Relaxed surfaces of FeNb2O3 (P4/mmm)

Miller indices refer to the conventional cell with roughly a = 4.1 Å, c = 8.1 Å. A slab's termination, or an adsorbate's site, needn't be the most stable one. Unless it was free, the lattice is the bulk crystal's, which may come from another functional.

A (001) slab (4 Fe, 8 Nb and 12 O atoms), relaxed in RPBE with the first 12 atoms held:
24
Lattice="4.1653 0 0 0 8.3287 0 0 0 21.1802" pbc="T T F"
O 2.083 -0.001 6.199
O 0 2.083 6.199
O 2.083 4.164 6.199
O 0 6.247 6.199
Nb 2.083 2.074 6.294
Nb 2.083 6.239 6.294
Nb 2.083 0.011 8.287
Nb 0 2.075 8.287
O 0 4.158 8.287
Nb 2.083 4.175 8.287
Nb 0 6.24 8.287
O 0 8.322 8.287
O 0 2.075 10.434
O 2.083 4.158 10.435
O 0 6.239 10.434
O 2.083 8.322 10.435
Nb 2.083 2.085 10.535
Nb 2.083 6.25 10.535
Fe 2.083 0.132 12.538
Fe 0 2.143 12.504
Fe 2.083 4.296 12.538
Fe 0 6.307 12.504
O 0 4.068 12.886
O 0 8.233 12.886

A (001) slab (4 Fe, 8 Nb and 12 O atoms), relaxed in RPBE with the first 12 atoms held:
24
Lattice="4.1653 0 0 0 8.3287 0 0 0 21.1802" pbc="T T F"
O 0 4.056 5.841
O 0 8.221 5.841
Fe 2.083 0.158 6.173
Fe 0 2.118 6.211
Fe 2.083 4.322 6.173
Fe 0 6.282 6.211
Nb 2.083 2.064 8.247
Nb 2.083 6.228 8.247
O 0 2.078 8.281
O 2.083 4.149 8.283
O 0 6.243 8.281
O 2.083 8.314 8.283
O 0 4.156 10.364
O 0 8.32 10.364
Nb 0 2.073 10.456
Nb 2.083 4.162 10.451
Nb 0 6.237 10.456
Nb 2.083 8.326 10.451
Nb 2.083 2.071 12.426
Nb 2.083 6.235 12.426
O 0 2.076 12.526
O 2.083 4.157 12.524
O 0 6.24 12.526
O 2.083 8.321 12.524
